Relaxed structures from a DFT study of the aqueous equilibrium [Ag(H2O)4]⁺ + C2H3O2⁻ ⇌ [Ag(C2H3O2)(H2O)2] + 2 H2O; ligand, in any protonation state: acetate

They can include metastable forms and fragments. Learned potentials proposed many of the starting structures.

A dissolved species (1 Ag, 2 C, 5 H and 3 O atoms, singlet), relaxed in B3LYP-D4 in a continuum of water:
11
pbc="F F F"
Ag -1.362 -0.865 -0.655
O 0.708 -0.507 -0.299
C 0.96 0.477 0.494
C 2.431 0.759 0.733
O 0.077 1.177 1.03
H 2.956 -0.171 0.998
H 2.571 1.508 1.523
H 2.878 1.133 -0.202
O -3.441 -1.401 -1.097
H -3.702 -1.169 -2.004
H -4.076 -0.941 -0.523

A dissolved species (1 Ag, 2 C, 7 H and 4 O atoms, singlet), relaxed in B3LYP-D4 in a continuum of water:
14
pbc="F F F"
Ag -0.105 1.34 -0.207
O 0.657 -0.407 -1.267
C 0.15 -1.508 -0.843
C 0.69 -2.774 -1.483
O -0.722 -1.57 0.051
H 1.733 -2.92 -1.156
H 0.702 -2.672 -2.579
H 0.099 -3.653 -1.195
O -0.907 3.393 0.296
O 0.496 1.136 2.318
H -1.425 3.779 -0.428
H -1.518 3.356 1.051
H -0.164 0.524 2.678
H 0.313 1.978 2.764

A dissolved species (1 Ag, 2 C, 5 H and 3 O atoms, singlet), relaxed in B3LYP-D4 in a continuum of water:
11
pbc="F F F"
Ag -1.126 0.695 -0.635
O 2.895 -0.352 -1.357
C 1.771 -0.221 -0.834
C 1.477 -0.828 0.526
O 0.821 0.43 -1.419
H 0.635 -1.533 0.438
H 2.352 -1.352 0.931
H 1.169 -0.033 1.224
O -3.185 1.034 0.011
H -3.524 0.317 0.573
H -3.283 1.843 0.542

A dissolved species (1 Ag, 2 C, 7 H and 4 O atoms, singlet), relaxed in B3LYP-D4 in a continuum of water:
14
pbc="F F F"
Ag 0.072 -1.321 0.059
O -0.042 1.549 0.818
C -1.071 1.369 0.129
C -2.028 2.515 -0.143
O -1.397 0.235 -0.377
H -2.976 2.321 0.384
H -1.616 3.473 0.2
H -2.257 2.569 -1.218
O 2.3 -0.714 -1.131
O 1.052 -3.271 0.658
H 0.479 -3.816 1.221
H 2.79 -1.527 -1.327
H 1.853 -3.119 1.188
H 2.84 -0.263 -0.463

A dissolved species (1 Ag, 2 C, 5 H and 3 O atoms, singlet), relaxed in B3LYP-D4 in a continuum of water:
11
pbc="F F F"
Ag -0.512 0.008 -1.652
O -0.688 -0.39 0.435
C 0.366 -0.114 1.124
C 0.261 -0.387 2.611
O 1.413 0.35 0.628
H -0.555 0.219 3.037
H 1.199 -0.152 3.128
H 0.001 -1.445 2.775
O -0.462 0.303 -3.822
H -1.277 0.709 -4.163
H 0.254 0.899 -4.101

A dissolved species with 12 outer waters (1 Ag, 2 C, 31 H and 16 O atoms, singlet), relaxed in B3LYP-D4 in a continuum of water:
50
pbc="F F F"
Ag 0.323 1.17 0.778
O -0.754 3.438 -1.086
C -1.728 3.08 -0.381
C -3.057 3.789 -0.492
O -1.668 2.086 0.427
H -3.557 3.835 0.485
H -2.939 4.796 -0.912
H -3.698 3.201 -1.169
O 2.595 1.293 0.804
O 0.056 -1.194 1.337
H -0.897 -1.333 1.57
H 2.811 0.851 -0.053
H 0.608 -1.61 2.041
H 2.952 0.704 1.518
O 3.514 -0.246 2.838
H 2.948 -1.05 2.947
H 4.411 -0.583 2.696
O -0.961 -0.681 -2.701
H -0.457 0.175 -2.779
H -1.203 -0.936 -3.604
O 0.544 1.565 -2.712
H 1.355 1.184 -2.311
H 0.18 2.201 -2.057
O 1.578 -4.532 -0.822
H 0.765 -5.059 -0.862
H 1.29 -3.598 -0.993
O 1.813 -2.378 3.059
H 2.119 -3.205 2.596
H 1.544 -2.652 3.949
O 2.692 0.093 -1.626
H 3.459 -0.191 -2.145
H 2.142 -0.719 -1.468
O -1.046 5.156 -3.204
H -0.349 4.878 -3.816
H -0.953 4.548 -2.43
O -3.023 1.283 2.651
H -3.957 1.541 2.638
H -2.636 1.676 1.832
O -2.914 -0.191 -0.792
H -2.558 0.627 -0.393
H -2.263 -0.414 -1.497
O 0.93 -1.915 -1.122
H 0.586 -1.679 -0.222
H 0.226 -1.615 -1.744
O -2.633 -1.335 1.716
H -2.815 -0.482 2.175
H -2.786 -1.102 0.77
O 2.684 -4.529 1.681
H 2.262 -4.564 0.784
H 2.468 -5.379 2.095

A dissolved species with 12 outer waters (1 Ag, 2 C, 29 H and 15 O atoms, singlet), relaxed in B3LYP-D4 in a continuum of water:
47
pbc="F F F"
Ag 0.641 -1.422 -1.133
O 2.649 -1.709 -0.439
C 3.11 -0.747 0.266
C 4.523 -0.853 0.781
O 2.426 0.276 0.537
H 4.996 -1.799 0.489
H 4.514 -0.761 1.877
H 5.109 -0.008 0.388
O -1.369 -0.937 -1.769
H -1.263 -0.093 -2.297
H -1.829 -0.659 -0.916
O -2.99 2.497 0.244
H -2.096 2.807 0.525
H -3.056 2.735 -0.693
O -0.418 2.926 1.08
H 0.211 3.533 1.542
H -0.282 2.041 1.502
O -2.866 -2.975 -2.827
H -2.251 -3.681 -3.08
H -2.293 -2.244 -2.489
O -0.048 0.34 1.942
H -0.822 0.01 1.432
H 0.743 0.173 1.389
O 3.942 -4.025 -1.167
H 3.858 -4.632 -0.417
H 3.512 -3.192 -0.862
O 1.028 2.13 -1.142
H 0.487 2.492 -0.399
H 1.534 1.408 -0.716
O -4.437 -1.855 1.212
H -5.308 -1.432 1.247
H -4.505 -2.526 0.484
O -4.558 -3.701 -0.799
H -4.286 -4.576 -0.483
H -3.923 -3.479 -1.527
O -2.402 -0.186 0.523
H -3.176 -0.74 0.798
H -2.723 0.743 0.425
O -0.793 1.345 -3.004
H -1.493 2.015 -2.991
H -0.12 1.656 -2.34
O 3.387 2.328 2.041
H 4.229 2.596 1.642
H 3.069 1.572 1.484
O 1.59 4.384 2.248
H 2.266 3.66 2.198
H 1.484 4.565 3.194

A dissolved species with 12 outer waters (1 Ag, 2 C, 33 H and 17 O atoms, singlet), relaxed in B3LYP-D4 in a continuum of water:
53
pbc="F F F"
Ag -3.352 -0.043 -1.086
O -1.728 2.197 0.152
C -2.865 2.231 0.702
C -3.129 3.278 1.757
O -3.801 1.417 0.414
H -4.155 3.224 2.141
H -2.416 3.137 2.584
H -2.94 4.275 1.332
O -0.208 -0.109 0.207
O -0.336 -2.821 0.305
H -0.381 -2.963 1.281
H 0.596 0.061 -0.338
H -0.392 -1.84 0.209
H -0.782 0.685 0.129
O -2.936 -1.456 -2.656
H -2.63 -2.316 -2.256
H -2.143 -1.068 -3.132
O 3.35 -1.073 1.137
H 4.272 -1.158 1.423
H 3.087 -1.961 0.777
O 2.363 -3.378 0.087
H 2.585 -3.402 -0.857
H 1.39 -3.198 0.11
O 1.173 -1.846 -2.655
H 0.676 -2.389 -2.024
H 1.591 -1.146 -2.1
O -2.167 -3.744 -1.469
H -1.494 -3.478 -0.791
H -1.706 -4.358 -2.06
O -0.185 -2.805 3.074
H 0.439 -3.454 3.432
H 0.323 -1.96 3.023
O 1.488 2.285 3.174
H 1.338 1.316 3.041
H 0.986 2.512 3.971
O -0.826 -0.296 -3.789
H -0.085 -0.842 -3.435
H -0.754 0.57 -3.317
O 0.517 3.561 0.904
H -0.345 3.123 0.701
H 0.849 3.111 1.716
O 1.096 -0.38 2.595
H 0.547 -0.234 1.783
H 1.972 -0.631 2.22
O 1.794 2.831 -1.345
H 1.404 3.157 -0.485
H 2.397 3.524 -1.652
O 2.206 0.158 -1.087
H 2.764 -0.094 -0.319
H 2.231 1.14 -1.178
O -0.699 2.139 -2.488
H 0.209 2.4 -2.219
H -1.19 2.111 -1.641

A dissolved species (1 Ag, 6 H and 3 O atoms, charge +1, singlet), relaxed in B3LYP-D4 in a continuum of water:
10
pbc="F F F"
Ag 0.079 0.124 -0.339
O 1.282 -1.585 0.753
O -0.625 0.43 -2.477
O 0.092 1.515 1.568
H 1.008 -1.666 1.681
H 1.102 -2.457 0.366
H -1.489 0.871 -2.518
H -0.75 -0.411 -2.947
H -0.618 2.176 1.539
H -0.08 1.003 2.375

A dissolved species (1 Ag, 8 H and 4 O atoms, charge +1, singlet), relaxed in B3LYP-D4 in a continuum of water:
13
pbc="F F F"
Ag 0.179 0.047 0.145
O 0.086 1.911 1.671
O -1.789 0.092 -1.282
O 2.16 0.422 -1.182
O 0.263 -2.089 1.246
H -0.679 1.835 2.263
H 2.305 -0.316 -1.795
H 0.363 -2.799 0.592
H -2.573 -0.183 -0.78
H -1.703 -0.575 -1.982
H -0.585 -2.276 1.68
H 2.039 1.196 -1.756
H -0.067 2.733 1.179

A dissolved species (1 Ag, 10 H and 5 O atoms, charge +1, singlet), relaxed in B3LYP-D4 in a continuum of water:
16
pbc="F F F"
Ag 0.102 0.083 -0.001
O 1.6 1.956 -0.646
O -1.533 1.73 0.941
O -1.558 -0.761 -1.643
O 1.806 -1.451 -1.012
O 0.328 -0.93 2.251
H 1.506 2.121 -1.597
H 1.286 2.773 -0.228
H -1.995 2.168 0.208
H -2.233 1.255 1.417
H -1.642 -1.723 -1.55
H -2.433 -0.418 -1.403
H 2.626 -1.39 -0.496
H 1.521 -2.372 -0.902
H -0.45 -1.484 2.427
H 1.069 -1.556 2.233

A dissolved species (1 Ag, 4 H and 2 O atoms, charge +1, singlet), relaxed in B3LYP-D4 in a continuum of water:
7
pbc="F F F"
Ag 0.16 0.119 -0.033
O -0.102 -0.036 -2.201
O 0.508 0.331 2.118
H -0.843 0.504 -2.525
H -0.313 0.494 2.614
H 0.893 -0.468 2.516
H -0.304 -0.944 -2.488

A dissolved species (1 Ag, 6 H and 3 O atoms, charge +1, singlet), relaxed in B3LYP-D4 in a continuum of water:
10
pbc="F F F"
Ag 0.317 0.076 -0.047
O -0.362 -1.6 1.446
O -1.854 1.037 -0.126
O 2.236 0.722 -1.073
H -1.283 -1.863 1.287
H 0.152 -2.416 1.336
H -1.992 1.543 -0.942
H -2.531 0.341 -0.151
H 3.026 0.473 -0.564
H 2.292 1.687 -1.166

A dissolved species (1 Ag, 8 H and 4 O atoms, charge +1, singlet), relaxed in B3LYP-D4 in a continuum of water:
13
pbc="F F F"
Ag 0.189 0.052 0.16
O 0.08 1.923 1.671
O -1.795 0.148 -1.247
O 2.142 0.339 -1.228
O 0.301 -2.078 1.271
H -0.677 1.831 2.271
H 2.203 -0.382 -1.875
H 0.417 -2.785 0.616
H -2.567 -0.179 -0.758
H -1.701 -0.468 -1.991
H -0.546 -2.281 1.7
H 2.055 1.142 -1.766
H -0.1 2.738 1.175

A dissolved species with 12 outer waters (1 Ag, 34 H and 17 O atoms, charge +1, singlet), relaxed in B3LYP-D4 in a continuum of water:
52
pbc="F F F"
Ag 0.352 0.892 0.096
O 1.867 2.392 -0.875
O -1.398 2.735 0.895
O -1.312 -0.186 -1.229
O 2.032 -2.398 -0.609
O 0.656 -0.207 2.167
H 1.837 2.156 -1.835
H 1.388 3.251 -0.769
H -2.178 2.23 0.576
H -1.294 2.475 1.837
H -1.191 -1.143 -0.99
H -2.145 0.115 -0.795
H 2.358 -2.024 0.236
H 1.056 -2.487 -0.514
H 0.076 -1.004 2.202
H 1.59 -0.532 2.107
O -1.839 -4.915 -1.546
H -2.802 -4.975 -1.443
H -1.504 -5.745 -1.171
O -3.035 -0.16 2.685
H -3.758 -0.253 3.324
H -2.406 0.497 3.075
O -3.381 0.897 0.189
H -3.413 0.481 1.086
H -4.301 1.025 -0.088
O -0.725 -2.664 -0.399
H -1.142 -3.477 -0.767
H -0.977 -2.617 0.553
O -1.252 -2.179 2.239
H -1.248 -2.841 2.946
H -1.99 -1.554 2.448
O -1.017 1.56 3.378
H -0.801 1.922 4.251
H -0.261 0.982 3.115
O 1.772 1.368 -3.388
H 0.838 1.1 -3.598
H 2.108 1.821 -4.175
O 0.293 4.535 -0.285
H -0.14 4.979 -1.029
H -0.4 3.956 0.114
O -0.764 0.53 -3.785
H -1.381 1.231 -4.044
H -1.037 0.268 -2.868
O 4.079 0.828 -0.134
H 3.939 0.278 -0.945
H 3.388 1.517 -0.226
O 3.157 -1.016 1.607
H 3.566 -0.306 1.039
H 3.848 -1.314 2.218
O 3.357 -0.693 -2.328
H 2.776 -1.295 -1.805
H 2.761 -0.033 -2.746

A dissolved species (2 C, 3 H and 2 O atoms, charge -1, singlet), relaxed in B3LYP-D4 in a continuum of water:
7
pbc="F F F"
O -1.104 -0.922 1.127
C -0.018 -0.699 0.516
C 0.029 0.522 -0.402
O 1.022 -1.412 0.626
H -0.088 1.435 0.204
H -0.814 0.492 -1.11
H 0.974 0.583 -0.96

A dissolved species with 12 outer waters (2 C, 27 H and 14 O atoms, charge -1, singlet), relaxed in B3LYP-D4 in a continuum of water:
43
pbc="F F F"
O -0.975 0.93 -1.242
C 0.187 0.514 -1.562
C 1.268 1.551 -1.781
O 0.471 -0.71 -1.683
H 2.234 1.088 -2.017
H 1.365 2.172 -0.877
H 0.968 2.221 -2.602
O -1.548 3.601 -0.989
H -1.319 2.647 -1.115
H -1.603 3.708 -0.013
O 0.486 5.154 -1.972
H 0.113 6.044 -2.049
H -0.254 4.603 -1.61
O 1.585 -4.261 -0.508
H 1.529 -4.829 0.275
H 0.671 -3.904 -0.628
O 1.033 -0.882 2.206
H 0.437 -0.143 1.948
H 1.565 -1.096 1.404
O -0.961 1.017 1.583
H -1.719 0.419 1.8
H -0.96 1.028 0.601
O 5.014 -0.889 -0.794
H 5.586 -1.115 -0.047
H 4.113 -1.186 -0.518
O 2.467 -1.649 -0.077
H 2.287 -2.615 -0.15
H 1.841 -1.253 -0.73
O -0.852 -2.922 -0.735
H -0.418 -2.086 -1.038
H -0.916 -2.843 0.244
O -3 -0.826 1.888
H -2.385 -1.572 2.062
H -3.118 -0.849 0.908
O -1.593 3.675 1.833
H -1.399 2.704 1.858
H -2.488 3.761 2.194
O -0.953 -2.711 2.055
H -0.805 -3.498 2.599
H -0.17 -2.115 2.204
O -2.993 -0.901 -0.903
H -2.275 -0.234 -1.056
H -2.516 -1.751 -0.963

A dissolved species (1 Ag, 2 C, 7 H and 4 O atoms, singlet), relaxed in B3LYP-D4 in a continuum of water:
14
pbc="F F F"
Ag 0.451 0.925 1.258
O -0.342 -0.553 -1.505
C -0.01 -1.4 -0.639
C 0.013 -2.871 -1.003
O 0.345 -1.112 0.557
H -0.585 -3.068 -1.902
H 1.058 -3.16 -1.207
H -0.343 -3.486 -0.165
O -0.394 2.106 -1.024
O 0.766 2.844 2.343
H -1.312 2.342 -0.825
H 0.632 2.768 3.302
H 0.14 3.529 2.052
H -0.42 1.137 -1.243

A dissolved species (1 Ag, 2 C, 5 H and 3 O atoms, singlet), relaxed in B3LYP-D4 in a continuum of water:
11
pbc="F F F"
Ag -1.011 1.003 0.999
O 1.51 -0.361 0.111
C 0.608 -0.773 -0.647
C 0.912 -1.761 -1.756
O -0.622 -0.402 -0.558
H 0.685 -1.297 -2.728
H 0.261 -2.644 -1.656
H 1.964 -2.072 -1.737
O -1.592 2.418 2.57
H -0.866 2.604 3.189
H -1.85 3.284 2.212

A dissolved species (1 Ag, 2 C, 5 H and 3 O atoms, singlet), relaxed in B3LYP-D4 in a continuum of water:
11
pbc="F F F"
Ag 0.218 -0.408 1.657
O -0.571 0.68 0.001
C -0.205 0.234 -1.151
C -0.778 0.965 -2.349
O 0.553 -0.746 -1.302
H -1.836 0.675 -2.462
H -0.24 0.702 -3.269
H -0.749 2.052 -2.19
O 0.909 -1.477 3.442
H 1.841 -1.745 3.376
H 0.857 -0.933 4.246

A dissolved species (1 Ag, 2 C, 5 H and 3 O atoms, singlet), relaxed in B3LYP-D4 in a continuum of water:
11
pbc="F F F"
Ag 0.282 1.082 1.287
O -0.074 -0.772 0.299
C -0.193 -0.69 -0.982
C -0.427 -2.006 -1.699
O -0.118 0.382 -1.616
H -0.601 -1.851 -2.771
H -1.287 -2.528 -1.252
H 0.455 -2.652 -1.562
O 0.657 2.946 2.376
H 1.406 2.879 2.992
H -0.1 3.211 2.926

A dissolved species (1 Ag, 2 C, 7 H and 4 O atoms, singlet), relaxed in B3LYP-D4 in a continuum of water:
14
pbc="F F F"
Ag 1.058 0.437 1.148
O 0.682 -0.989 -0.428
C -0.399 -0.977 -1.114
C -0.495 -2.015 -2.216
O -1.34 -0.165 -0.942
H -0.137 -2.991 -1.857
H -1.521 -2.103 -2.594
H 0.164 -1.706 -3.044
O -1.253 1.805 0.903
O 1.879 1.71 2.781
H -1.324 1.115 0.192
H -0.993 2.616 0.441
H 1.177 2.026 3.375
H 2.502 1.236 3.355

A dissolved species (1 Ag, 2 C, 5 H and 3 O atoms, singlet), relaxed in B3LYP-D4 in a continuum of water:
11
pbc="F F F"
Ag -1.319 -0.08 -1.145
O 0.493 -0.75 -0.248
C 0.95 0.008 0.689
C 2.232 -0.47 1.344
O 0.395 1.063 1.057
H 3.004 -0.632 0.576
H 2.593 0.251 2.088
H 2.049 -1.44 1.833
O -3.165 0.465 -2.193
H -3.96 0.159 -1.725
H -3.274 1.427 -2.277

A dissolved species (1 Ag, 2 C, 7 H and 4 O atoms, singlet), relaxed in B3LYP-D4 in a continuum of water:
14
pbc="F F F"
Ag 1.53 -0.484 0.234
O -0.09 -0.484 -1.192
C -1.168 0.178 -0.989
C -2.214 0.084 -2.083
O -1.39 0.878 0.028
H -2.465 -0.973 -2.264
H -3.122 0.641 -1.819
H -1.796 0.486 -3.02
O 3.433 -0.707 1.374
O 0.364 1.102 2.072
H 3.891 -1.545 1.198
H 3.279 -0.698 2.333
H 0.073 0.49 2.765
H -0.328 1.033 1.363

A dissolved species with 12 outer waters (1 Ag, 2 C, 31 H and 16 O atoms, singlet), relaxed in B3LYP-D4 in a continuum of water:
50
pbc="F F F"
Ag 0.798 -0.216 0.992
O 0.407 -1.765 -1.793
C 0.812 -2.573 -0.927
C 1.024 -4.031 -1.266
O 1.076 -2.229 0.28
H 0.44 -4.659 -0.576
H 0.737 -4.246 -2.303
H 2.086 -4.282 -1.118
O 0.924 0.933 -1.745
O 0.608 1.718 2.017
H 0.04 1.278 -1.484
H -0.174 1.598 2.618
H 0.369 2.449 1.38
H 0.786 -0.043 -1.76
O 3.02 1.289 3.296
H 2.183 1.598 2.88
H 3.14 1.853 4.075
O -0.087 3.586 0.222
H -0.602 4.313 0.605
H -0.731 3.058 -0.307
O -1.506 0.962 3.476
H -1.993 1.479 4.134
H -1.151 0.156 3.945
O -0.449 -1.279 4.484
H 0.535 -1.274 4.328
H -0.557 -1.43 5.435
O -2.67 0.756 -3.395
H -3.58 0.447 -3.512
H -2.079 0.005 -3.673
O 2.805 -3.188 2.112
H 2.548 -4.065 2.434
H 2.154 -2.972 1.398
O -0.812 -1.062 -4.201
H -0.19 -0.333 -4.433
H -0.414 -1.463 -3.399
O 0.803 1.211 -4.518
H 0.92 1.2 -3.538
H 0.067 1.847 -4.666
O -2.35 0.034 1.016
H -2.164 0.387 1.918
H -3.272 -0.261 1.039
O -1.499 2.801 -4.832
H -2.031 2.143 -4.323
H -1.485 3.595 -4.277
O 2.209 -1.277 4.042
H 2.543 -0.398 3.748
H 2.457 -1.923 3.339
O -1.656 1.735 -1.023
H -1.94 1.123 -0.301
H -2.102 1.416 -1.842

A dissolved species with 12 outer waters (1 Ag, 2 C, 29 H and 15 O atoms, singlet), relaxed in B3LYP-D4 in a continuum of water:
47
pbc="F F F"
Ag 0.48 1.851 -1.166
O 0.595 -0.931 -2.301
C 0.614 -0.172 -3.316
C 0.669 -0.804 -4.688
O 0.589 1.094 -3.228
H 0.692 -0.051 -5.485
H -0.209 -1.456 -4.817
H 1.562 -1.445 -4.753
O 0.456 2.023 1.064
H -0.143 1.295 1.394
H 0.027 2.885 1.299
O 2.679 -3.595 -0.15
H 2.789 -2.614 -0.262
H 2.271 -3.703 0.722
O -0.997 -0.08 1.824
H -0.33 -0.666 2.245
H -1.228 -0.506 0.952
O -3.076 1.082 3.136
H -2.815 1.207 4.061
H -2.313 0.613 2.713
O 0.701 -3.663 -2.135
H 1.402 -3.746 -1.448
H 0.662 -2.69 -2.308
O -0.068 4.387 -1.278
H -0.844 4.498 -1.848
H -0.409 4.493 -0.36
O -1.594 -1.112 -0.58
H -1.687 -2.094 -0.573
H -0.823 -0.953 -1.169
O -3.34 3.441 1.785
H -3.955 4.005 2.279
H -3.27 2.604 2.313
O 2.881 -0.931 -0.673
H 2.047 -0.808 -1.174
H 2.787 -0.395 0.152
O -0.852 4.374 1.379
H -1.791 4.106 1.574
H -0.617 5.048 2.035
O -1.641 -3.888 -0.751
H -1.454 -4.328 0.091
H -0.777 -3.894 -1.243
O 2.672 0.441 1.715
H 1.998 1.133 1.546
H 2.185 -0.249 2.214
O 1.1 -1.588 2.894
H 1.254 -2.448 2.47
H 1.121 -1.769 3.847

A dissolved species with 12 outer waters (1 Ag, 2 C, 33 H and 17 O atoms, singlet), relaxed in B3LYP-D4 in a continuum of water:
53
pbc="F F F"
Ag -0.638 -1.37 3.27
O -0.535 -2.187 0.266
C -0.245 -3.204 0.959
C 0.152 -4.474 0.245
O -0.261 -3.209 2.23
H -0.576 -4.695 -0.549
H 1.127 -4.306 -0.241
H 0.232 -5.323 0.935
O -0.08 0.426 0.856
O -0.905 0.429 4.451
H -0.969 0.844 0.876
H -1.451 1.088 3.941
H -0.005 0.838 4.562
H -0.26 -0.526 0.666
O 2.261 0.264 2.275
H 1.397 0.383 1.822
H 2.908 0.134 1.541
O -2.45 2.172 3.093
H -2.535 1.941 2.137
H -2.08 3.068 3.105
O 0.759 1.189 -1.608
H 1.663 1.574 -1.624
H 0.563 0.985 -0.659
O -2.701 1.364 0.48
H -2.961 0.426 0.296
H -2.445 1.713 -0.404
O -2.339 -0.734 -2.875
H -2.692 -1.075 -3.71
H -1.416 -1.081 -2.803
O 2.89 -2.211 -1.472
H 3.45 -2.385 -2.243
H 2.003 -1.998 -1.844
O -1.848 1.918 -2.137
H -2.126 1.043 -2.492
H -0.875 1.815 -2.019
O 3.897 -0.122 0.083
H 3.533 -0.856 -0.465
H 3.777 0.68 -0.468
O -3.145 -1.259 -0.232
H -3.007 -1.131 -1.197
H -2.293 -1.645 0.063
O 0.276 -1.47 -2.239
H -0.024 -1.801 -1.356
H 0.502 -0.522 -2.083
O -2.464 4.018 -3.811
H -1.938 3.895 -4.615
H -2.228 3.249 -3.237
O 1.631 1.347 4.672
H 1.998 1.028 3.81
H 1.719 2.312 4.646
O 3.384 2.166 -1.506
H 3.889 2.253 -2.331
H 3.483 3.023 -1.061
